Relaxed structures: Pna21 BeSiN2(010) on P63/mmc InSe(0001)

3 cells of BeSiN2(010) on 5 of InSe(0001), with [101] along [1-100]; the film is strained by +4.1% and −3.2% in the plane and +0.3% along its normal. The learned potential PET-MAD placed the film on the substrate, for up to three pairs of terminations. DFT then relaxed up to 6 Å on each side of the interface, with the rest of the substrate held and the rest of the film rigid, and the same atoms of each slab alone.

The interface (36 Be, 30 In, 72 N, 30 Se and 36 Si atoms), relaxed in r2SCAN+rVV10:
204
Lattice="0 6.9726 0 -10.0641 -3.4863 0 0 0 53.76" pbc="T T F"
Se -10.058 -1.156 6.561
Se -6.032 -1.156 6.561
Se -8.045 2.33 6.561
Se -4.019 2.33 6.561
Se -2.006 5.816 6.561
In -8.045 -2.317 7.83
In -10.058 1.17 7.83
In -6.033 1.17 7.83
In -2.007 1.17 7.83
In -4.02 4.656 7.83
In -8.051 -2.324 10.629
In -6.038 1.162 10.629
In -2.013 1.162 10.629
In -4.026 4.648 10.629
In 0 4.648 10.629
Se -6.038 -1.162 11.896
Se -8.051 2.324 11.896
Se -4.026 2.324 11.896
Se 0 2.324 11.896
Se -2.013 5.811 11.896
Se -8.051 -2.324 15.025
Se -6.038 1.162 15.025
Se -2.013 1.162 15.025
Se -4.026 4.648 15.025
Se 0 4.648 15.025
In -6.038 -1.162 16.293
In -8.051 2.324 16.293
In -4.026 2.324 16.293
In 0 2.324 16.293
In -2.013 5.811 16.293
In -6.038 -1.162 19.084
In -8.051 2.324 19.084
In -4.026 2.324 19.084
In 0 2.324 19.084
In -2.013 5.811 19.084
Se -8.051 -2.324 20.351
Se -6.038 1.162 20.351
Se -2.013 1.162 20.351
Se -4.026 4.648 20.351
Se 0 4.648 20.351
Se -6.038 -1.162 23.48
Se -8.051 2.324 23.48
Se -4.026 2.324 23.48
Se 0 2.324 23.48
Se -2.013 5.811 23.48
In -8.063 -2.329 24.725
In -6.034 1.174 24.71
In -4.013 4.647 24.735
In -10.062 1.159 24.76
In -2.021 1.161 24.768
In -8.105 -2.413 27.486
In -6.055 1.159 27.459
In -3.973 4.628 27.52
In -2.027 1.114 27.583
In -0.011 4.583 27.559
Se -6.065 -1.184 28.604
Se -8.026 2.263 28.765
Se -4.085 2.325 28.803
Se -0.006 2.262 28.81
Se -1.982 5.781 28.86
N -9.781 0.728 31.412
N -3.057 0.703 31.425
N -6.436 4.191 31.412
N -5.853 0.122 31.486
N -9.234 3.61 31.477
N -2.5 3.602 31.466
Be -4.259 -0.335 31.622
Si -3.526 2.272 31.562
Be -7.637 3.133 31.578
Be -0.908 3.144 31.592
Si -0.17 5.766 31.649
Si -6.842 -1.218 31.66
Si -9.342 -2.278 32.811
N -8.097 -1.005 32.806
Be -8.774 0.593 32.788
Be -2.073 0.588 32.796
Si -5.981 1.213 32.812
N -4.736 2.477 32.781
Be -5.422 4.06 32.789
Si -2.632 4.679 32.806
N -1.397 5.96 32.821
N -7.518 1.961 32.853
N -0.806 1.967 32.856
N -4.164 5.441 32.857
Be -7.102 -1.129 34.309
Si -4.291 -0.529 34.301
N -5.836 0.231 34.273
N -9.752 0.732 34.307
N -3.044 0.732 34.309
Be -3.744 2.354 34.288
Si -7.649 2.959 34.297
Si -0.938 2.959 34.299
N -9.193 3.715 34.27
N -2.486 3.71 34.271
N -6.396 4.217 34.306
Be -0.398 5.839 34.307
Be -9.333 -2.284 35.728
N -8.05 -0.951 35.74
Si -8.752 0.634 35.713
Si -2.043 0.633 35.714
Be -5.977 1.205 35.729
N -7.549 1.94 35.706
N -0.84 1.94 35.707
N -4.694 2.535 35.736
Si -5.397 4.117 35.713
Be -2.624 4.688 35.728
N -4.195 5.425 35.708
N -1.341 6.021 35.741
N -9.723 0.796 37.146
N -3.014 0.796 37.146
N -6.368 4.283 37.146
Si -7.072 -1.111 37.169
Be -4.299 -0.542 37.157
N -5.877 0.194 37.185
Si -3.717 2.375 37.169
Be -7.654 2.945 37.157
Be -0.944 2.945 37.157
N -9.232 3.681 37.185
N -2.523 3.681 37.185
Si -0.363 5.862 37.169
Si -9.324 -2.277 38.596
N -8.075 -1.017 38.58
Be -8.79 0.611 38.61
Be -2.081 0.611 38.61
Si -5.97 1.209 38.596
N -7.511 1.961 38.618
N -0.801 1.961 38.618
N -4.721 2.47 38.58
Be -5.436 4.097 38.61
Si -2.615 4.696 38.596
N -4.156 5.447 38.618
N -1.366 5.956 38.58
Be -7.112 -1.132 40.033
Si -4.293 -0.536 40.047
N -5.833 0.218 40.024
Be -3.757 2.355 40.033
Si -7.648 2.951 40.047
Si -0.939 2.951 40.047
N -9.188 3.704 40.024
N -2.478 3.704 40.024
Be -0.402 5.841 40.033
N -9.755 0.727 40.062
N -3.045 0.727 40.062
N -6.4 4.213 40.062
Be -9.332 -2.284 41.486
N -8.044 -0.947 41.497
Si -8.751 0.63 41.473
Si -2.042 0.63 41.473
Be -5.977 1.202 41.486
N -7.557 1.935 41.457
N -0.848 1.935 41.457
N -4.689 2.54 41.497
Si -5.396 4.117 41.473
Be -2.622 4.688 41.486
N -4.202 5.422 41.457
N -1.335 6.026 41.497
Si -7.072 -1.111 42.926
Be -4.299 -0.542 42.913
N -5.875 0.195 42.937
N -9.723 0.796 42.903
N -3.014 0.796 42.903
Si -3.717 2.375 42.926
Be -7.654 2.945 42.913
Be -0.944 2.945 42.913
N -9.23 3.682 42.937
N -2.52 3.682 42.937
N -6.368 4.283 42.903
Si -0.363 5.862 42.926
Si -9.325 -2.271 44.339
N -8.075 -1.016 44.33
Be -8.783 0.614 44.319
Be -2.074 0.614 44.319
Si -5.97 1.215 44.339
N -4.721 2.47 44.33
Be -5.428 4.1 44.319
Si -2.615 4.702 44.339
N -1.366 5.957 44.33
N -7.515 1.97 44.369
N -0.805 1.97 44.369
N -4.16 5.456 44.369
Si -4.306 -0.54 45.829
N -5.834 0.223 45.785
N -9.773 0.727 45.825
N -3.064 0.727 45.825
Si -7.66 2.946 45.829
Si -0.951 2.946 45.829
N -9.189 3.709 45.785
N -2.48 3.709 45.785
N -6.418 4.213 45.825
Be -7.102 -1.168 45.852
Be -3.748 2.318 45.852
Be -0.393 5.805 45.852
Be -9.307 -2.075 47.028
Si -8.521 0.518 46.97
Si -1.812 0.518 46.97
Be -5.952 1.411 47.028
Si -5.166 4.005 46.97
Be -2.597 4.897 47.028
N -8.104 -1.037 47.23
N -7.541 1.857 47.164
N -0.832 1.857 47.164
N -4.749 2.449 47.23
N -4.186 5.344 47.164
N -1.394 5.936 47.23

The strained slab of Pna21 BeSiN2(010) alone (36 Be, 72 N and 36 Si atoms), relaxed in r2SCAN+rVV10:
144
Lattice="0 6.9726 0 -10.0641 -3.4863 0 0 0 30.24" pbc="T T F"
N -9.781 0.709 7.198
N -3.072 0.708 7.198
N -6.427 4.195 7.198
N -5.864 0.114 7.265
N -9.219 3.601 7.265
N -2.51 3.601 7.265
Be -4.27 -0.338 7.388
Be -7.625 3.148 7.388
Be -0.915 3.148 7.388
Si -6.849 -1.223 7.451
Si -3.494 2.264 7.451
Si -0.14 5.75 7.451
Si -9.341 -2.287 8.6
N -8.098 -1.014 8.606
Be -8.776 0.578 8.58
Be -2.067 0.578 8.58
Si -5.987 1.2 8.6
N -7.518 1.96 8.649
N -0.808 1.96 8.649
N -4.743 2.473 8.607
Be -5.422 4.065 8.58
Si -2.632 4.686 8.6
N -4.163 5.446 8.649
N -1.389 5.959 8.606
Be -7.105 -1.135 10.104
Si -4.293 -0.531 10.094
N -5.839 0.225 10.066
N -9.752 0.729 10.103
N -3.043 0.729 10.103
Be -3.75 2.351 10.104
Si -7.648 2.955 10.094
Si -0.939 2.955 10.094
N -9.194 3.711 10.066
N -2.485 3.711 10.066
N -6.398 4.215 10.103
Be -0.396 5.838 10.104
Be -9.334 -2.286 11.523
N -8.051 -0.953 11.536
Si -8.753 0.631 11.509
Si -2.043 0.631 11.509
Be -5.979 1.2 11.523
N -7.55 1.937 11.503
N -0.841 1.937 11.503
N -4.697 2.533 11.537
Si -5.398 4.117 11.509
Be -2.624 4.687 11.523
N -4.196 5.423 11.503
N -1.342 6.019 11.537
N -9.723 0.794 12.941
N -3.014 0.794 12.941
N -6.369 4.281 12.941
Si -7.072 -1.113 12.964
Be -4.299 -0.544 12.951
N -5.878 0.192 12.98
Si -3.718 2.373 12.964
Be -7.654 2.942 12.951
Be -0.945 2.942 12.951
N -9.232 3.679 12.98
N -2.523 3.678 12.98
Si -0.363 5.86 12.964
Si -9.325 -2.279 14.391
N -8.076 -1.019 14.375
Be -8.791 0.609 14.405
Be -2.081 0.609 14.405
Si -5.97 1.207 14.391
N -7.511 1.958 14.412
N -0.802 1.958 14.412
N -4.721 2.468 14.375
Be -5.436 4.095 14.405
Si -2.615 4.694 14.391
N -4.156 5.445 14.412
N -1.366 5.954 14.375
Be -7.112 -1.134 15.828
Si -4.294 -0.538 15.842
N -5.833 0.216 15.819
Be -3.757 2.353 15.828
Si -7.648 2.948 15.842
Si -0.939 2.948 15.842
N -9.188 3.702 15.819
N -2.479 3.702 15.819
Be -0.403 5.839 15.828
N -9.755 0.725 15.857
N -3.045 0.725 15.857
N -6.4 4.211 15.857
Be -9.332 -2.286 17.281
N -8.044 -0.949 17.292
Si -8.752 0.628 17.268
Si -2.042 0.628 17.268
Be -5.977 1.2 17.281
N -7.557 1.933 17.252
N -0.848 1.933 17.252
N -4.69 2.538 17.292
Si -5.397 4.115 17.268
Be -2.623 4.686 17.281
N -4.203 5.419 17.252
N -1.335 6.024 17.292
Si -7.072 -1.113 18.721
Be -4.299 -0.544 18.708
N -5.875 0.193 18.732
N -9.723 0.794 18.698
N -3.014 0.794 18.698
Si -3.718 2.373 18.721
Be -7.654 2.942 18.708
Be -0.945 2.942 18.708
N -9.23 3.68 18.732
N -2.521 3.68 18.732
N -6.369 4.281 18.698
Si -0.363 5.86 18.721
Si -9.325 -2.273 20.133
N -8.076 -1.018 20.125
Be -8.783 0.612 20.114
Be -2.074 0.612 20.114
Si -5.97 1.213 20.133
N -4.721 2.468 20.125
Be -5.429 4.098 20.114
Si -2.616 4.699 20.133
N -1.366 5.955 20.125
N -7.515 1.968 20.164
N -0.806 1.968 20.164
N -4.16 5.454 20.164
Be -7.102 -1.17 21.647
Si -4.306 -0.542 21.624
N -5.835 0.221 21.58
N -9.774 0.725 21.62
N -3.064 0.725 21.62
Be -3.748 2.316 21.647
Si -7.661 2.944 21.624
Si -0.951 2.944 21.624
N -9.189 3.707 21.58
N -2.48 3.707 21.58
N -6.419 4.211 21.62
Be -0.393 5.803 21.647
Be -9.307 -2.077 22.823
Si -8.521 0.516 22.765
Si -1.812 0.516 22.765
Be -5.952 1.409 22.823
Si -5.167 4.003 22.765
Be -2.598 4.895 22.823
N -8.104 -1.039 23.024
N -7.541 1.855 22.959
N -0.832 1.855 22.959
N -4.749 2.447 23.024
N -4.187 5.342 22.959
N -1.395 5.933 23.024

The interface (36 Be, 30 In, 72 N, 30 Se and 36 Si atoms), relaxed in r2SCAN+rVV10:
204
Lattice="0 6.9726 0 -10.0641 -3.4863 0 0 0 53.76" pbc="T T F"
Se -10.058 -1.156 6.596
Se -6.032 -1.156 6.596
Se -8.045 2.33 6.596
Se -4.019 2.33 6.596
Se -2.006 5.816 6.596
In -8.045 -2.317 7.865
In -10.058 1.17 7.865
In -6.033 1.17 7.865
In -2.007 1.17 7.865
In -4.02 4.656 7.865
In -8.051 -2.324 10.663
In -6.038 1.162 10.663
In -2.013 1.162 10.663
In -4.026 4.648 10.663
In 0 4.648 10.663
Se -6.038 -1.162 11.93
Se -8.051 2.324 11.93
Se -4.026 2.324 11.93
Se 0 2.324 11.93
Se -2.013 5.811 11.93
Se -8.051 -2.324 15.059
Se -6.038 1.162 15.059
Se -2.013 1.162 15.059
Se -4.026 4.648 15.059
Se 0 4.648 15.059
In -6.038 -1.162 16.327
In -8.051 2.324 16.327
In -4.026 2.324 16.327
In 0 2.324 16.327
In -2.013 5.811 16.327
In -6.038 -1.162 19.118
In -8.051 2.324 19.118
In -4.026 2.324 19.118
In 0 2.324 19.118
In -2.013 5.811 19.118
Se -8.051 -2.324 20.386
Se -6.038 1.162 20.386
Se -2.013 1.162 20.386
Se -4.026 4.648 20.386
Se 0 4.648 20.386
Se -6.038 -1.162 23.515
Se -8.051 2.324 23.515
Se -4.026 2.324 23.515
Se 0 2.324 23.515
Se -2.013 5.811 23.515
In -8.041 -2.325 24.747
In -0.002 4.66 24.742
In -6.042 1.161 24.788
In -2.03 1.157 24.782
In -4.017 4.644 24.815
In -8.005 -2.387 27.495
In -10.037 1.129 27.483
In -6.079 1.089 27.577
In -2.043 1.059 27.587
In -4.046 4.567 27.652
Se -10.047 -1.204 28.644
Se -6.057 -1.209 28.849
Se -8.091 2.307 28.773
Se -4.094 2.228 28.902
Se -1.934 5.713 28.867
N -9.84 0.123 31.445
N -3.16 0.133 31.435
N -0.346 0.744 31.381
N -7.022 0.75 31.392
N -6.475 3.597 31.416
N -3.678 4.272 31.389
Si -1.556 -0.362 31.48
Si -4.861 3.141 31.507
Be -4.163 -1.174 31.611
Si -8.238 -0.317 31.602
Be -7.508 2.301 31.569
Be -0.787 2.288 31.612
Be -9.393 -2.902 32.714
Be -6.011 0.601 32.727
N -4.761 1.944 32.747
Be -2.667 4.096 32.719
N -1.423 5.425 32.735
N -8.12 -1.571 32.752
N -5.34 -1.019 32.828
Si -9.949 1.213 32.793
Si -3.227 1.201 32.79
N -8.688 2.467 32.813
N -1.977 2.47 32.819
Si -6.574 4.673 32.777
N -9.844 0.208 34.236
N -3.135 0.205 34.237
Si -7.688 2.374 34.245
N -6.486 3.686 34.23
Si -4.335 -1.114 34.253
Be -8.265 -0.522 34.287
Be -1.561 -0.519 34.263
N -6.983 0.791 34.265
N -0.275 0.791 34.262
Si -0.981 2.374 34.25
Be -4.907 2.965 34.267
N -3.627 4.279 34.266
Si -9.367 -2.853 35.688
Be -6.589 -2.28 35.677
N -8.163 -1.543 35.7
N -5.311 -0.949 35.676
Si -6.01 0.635 35.691
Be -9.946 1.209 35.681
Be -3.236 1.207 35.68
N -4.808 1.944 35.699
N -8.664 2.537 35.671
N -1.955 2.538 35.675
Si -2.655 4.122 35.69
N -1.453 5.432 35.697
Be -4.371 -1.126 37.132
Si -8.26 -0.527 37.118
Si -1.55 -0.527 37.118
N -9.801 0.224 37.14
N -3.091 0.224 37.14
N -7.011 0.733 37.102
N -0.301 0.733 37.102
Be -7.726 2.36 37.132
Be -1.016 2.36 37.132
Si -4.905 2.959 37.118
N -6.446 3.71 37.14
N -3.656 4.219 37.102
N -8.123 -1.519 38.546
N -4.768 1.968 38.546
N -1.414 5.454 38.546
Be -9.402 -2.868 38.556
Si -6.583 -2.272 38.569
N -5.335 -1.01 38.584
Be -6.047 0.618 38.556
Si -9.938 1.214 38.569
Si -3.228 1.214 38.569
N -8.69 2.476 38.584
N -1.98 2.476 38.584
Be -2.692 4.104 38.556
Si -4.332 -1.106 39.996
Be -8.267 -0.535 40.008
Be -1.557 -0.535 40.008
N -9.847 0.199 39.979
N -3.138 0.199 39.979
N -6.979 0.803 40.019
N -0.27 0.803 40.019
Si -7.686 2.38 39.996
Si -0.977 2.38 39.996
Be -4.912 2.952 40.008
N -6.492 3.685 39.979
N -3.625 4.289 40.019
Si -9.362 -2.848 41.449
Be -6.589 -2.278 41.436
N -5.304 -0.94 41.425
Si -6.007 0.639 41.449
Be -9.944 1.208 41.436
Be -3.234 1.208 41.436
N -8.658 2.546 41.425
N -1.949 2.546 41.425
Si -2.653 4.125 41.449
N -8.167 -1.542 41.465
N -4.813 1.944 41.465
N -1.458 5.43 41.465
Be -4.371 -1.126 42.889
Si -8.26 -0.527 42.875
Si -1.55 -0.527 42.875
N -9.8 0.225 42.894
N -3.091 0.225 42.894
N -7.011 0.733 42.859
N -0.301 0.733 42.859
Be -7.726 2.36 42.889
Be -1.016 2.36 42.889
Si -4.905 2.959 42.875
N -6.445 3.711 42.894
N -3.656 4.219 42.859
Be -9.389 -2.866 44.269
Si -6.585 -2.266 44.307
N -8.133 -1.523 44.294
N -5.326 -1.011 44.327
Be -6.034 0.621 44.269
Si -9.94 1.22 44.307
Si -3.23 1.22 44.307
N -4.778 1.964 44.294
N -8.681 2.476 44.327
N -1.971 2.476 44.327
Be -2.68 4.107 44.269
N -1.423 5.45 44.294
N -9.852 0.215 45.746
N -3.142 0.215 45.746
N -6.497 3.702 45.746
Si -4.332 -1.106 45.765
N -7.022 0.795 45.792
N -0.313 0.795 45.792
Si -7.686 2.38 45.765
Si -0.977 2.381 45.765
N -3.667 4.282 45.792
Be -8.29 -0.52 45.851
Be -1.58 -0.52 45.851
Be -4.935 2.966 45.851
Si -9.15 -2.839 46.967
Be -6.638 -2.032 46.974
Si -5.795 0.647 46.967
Be -9.993 1.455 46.974
Be -3.284 1.455 46.974
Si -2.44 4.134 46.967
N -5.384 -0.969 47.127
N -8.739 2.517 47.127
N -2.029 2.517 47.127
N -8.158 -1.566 47.195
N -4.803 1.92 47.195
N -1.448 5.407 47.195

The strained slab of Pna21 BeSiN2(010) alone (36 Be, 72 N and 36 Si atoms), relaxed in r2SCAN+rVV10:
144
Lattice="0 6.9726 0 -10.0641 -3.4863 0 0 0 30.24" pbc="T T F"
N -7.031 0.75 7.206
N -0.322 0.75 7.206
N -3.676 4.236 7.206
N -9.848 0.114 7.256
N -3.139 0.114 7.256
N -6.493 3.6 7.256
Be -4.147 -1.195 7.413
Si -8.243 -0.321 7.403
Si -1.534 -0.321 7.403
Be -7.502 2.291 7.413
Be -0.792 2.291 7.413
Si -4.889 3.165 7.403
Be -9.377 -2.898 8.544
Be -6.023 0.588 8.544
Be -2.668 4.074 8.544
N -8.127 -1.558 8.588
N -5.334 -1.027 8.648
Si -9.943 1.195 8.613
Si -3.234 1.195 8.613
N -4.772 1.928 8.588
N -8.689 2.459 8.648
N -1.979 2.459 8.648
Si -6.588 4.682 8.613
N -1.417 5.415 8.588
Si -4.336 -1.12 10.078
Be -8.269 -0.527 10.112
Be -1.56 -0.527 10.112
N -9.845 0.199 10.065
N -3.136 0.199 10.065
N -6.986 0.784 10.096
N -0.276 0.784 10.096
Si -7.691 2.366 10.078
Si -0.981 2.366 10.078
Be -4.914 2.959 10.112
N -6.491 3.685 10.065
N -3.631 4.27 10.096
Si -9.367 -2.857 11.52
N -8.164 -1.548 11.533
N -5.311 -0.954 11.505
Si -6.012 0.629 11.52
Be -9.947 1.202 11.509
Be -3.237 1.202 11.509
N -4.809 1.938 11.532
N -8.666 2.532 11.505
N -1.956 2.532 11.505
Si -2.658 4.115 11.52
Be -6.592 4.688 11.509
N -1.455 5.424 11.533
Si -8.261 -0.533 12.949
Si -1.552 -0.533 12.949
N -7.012 0.727 12.933
N -0.303 0.727 12.933
Si -4.907 2.953 12.949
N -3.658 4.214 12.933
Be -4.373 -1.132 12.963
N -9.803 0.218 12.97
N -3.093 0.218 12.97
Be -7.727 2.355 12.963
Be -1.018 2.355 12.963
N -6.448 3.704 12.97
Be -9.403 -2.874 14.386
Si -6.585 -2.278 14.399
N -8.125 -1.524 14.376
N -5.337 -1.016 14.415
Be -6.049 0.612 14.386
Si -9.94 1.208 14.399
Si -3.23 1.208 14.399
N -4.77 1.962 14.376
N -8.691 2.471 14.415
N -1.982 2.471 14.415
Be -2.694 4.098 14.386
N -1.415 5.448 14.376
Si -4.334 -1.112 15.826
Be -8.269 -0.54 15.838
Be -1.559 -0.54 15.838
N -9.849 0.193 15.809
N -3.139 0.193 15.809
N -6.981 0.797 15.849
N -0.272 0.797 15.849
Si -7.688 2.374 15.826
Si -0.979 2.374 15.826
Be -4.914 2.946 15.838
N -6.494 3.679 15.809
N -3.626 4.284 15.849
Si -9.364 -2.853 17.279
N -8.169 -1.548 17.295
N -5.306 -0.946 17.256
Si -6.009 0.633 17.279
Be -9.945 1.202 17.266
Be -3.236 1.202 17.266
N -4.815 1.938 17.295
N -8.66 2.54 17.256
N -1.951 2.54 17.256
Si -2.655 4.119 17.279
Be -6.591 4.688 17.266
N -1.46 5.425 17.295
Be -4.373 -1.132 18.719
Si -8.261 -0.533 18.706
Si -1.552 -0.533 18.706
N -9.802 0.219 18.725
N -3.093 0.219 18.725
N -7.012 0.727 18.689
N -0.303 0.727 18.689
Be -7.727 2.355 18.719
Be -1.018 2.355 18.719
Si -4.907 2.953 18.706
N -6.447 3.705 18.725
N -3.658 4.214 18.689
Be -9.391 -2.871 20.1
Si -6.587 -2.272 20.138
N -8.134 -1.528 20.125
Be -6.036 0.615 20.1
Si -9.942 1.215 20.138
Si -3.232 1.215 20.138
N -4.78 1.958 20.125
Be -2.682 4.101 20.1
N -1.425 5.444 20.125
N -5.328 -1.016 20.157
N -8.682 2.47 20.157
N -1.973 2.47 20.157
Si -4.334 -1.111 21.595
N -9.854 0.21 21.576
N -3.144 0.21 21.576
N -7.024 0.79 21.623
N -0.315 0.79 21.623
Si -7.688 2.375 21.595
Si -0.979 2.375 21.595
N -6.499 3.696 21.576
N -3.669 4.276 21.623
Be -8.292 -0.526 21.682
Be -1.582 -0.526 21.682
Be -4.937 2.961 21.682
Si -9.152 -2.845 22.797
Be -6.64 -2.037 22.804
Si -5.797 0.642 22.797
Be -9.995 1.449 22.804
Be -3.286 1.449 22.804
Si -2.442 4.128 22.797
N -8.159 -1.572 23.025
N -5.386 -0.975 22.957
N -4.805 1.915 23.025
N -8.741 2.512 22.957
N -2.031 2.512 22.957
N -1.45 5.401 23.025
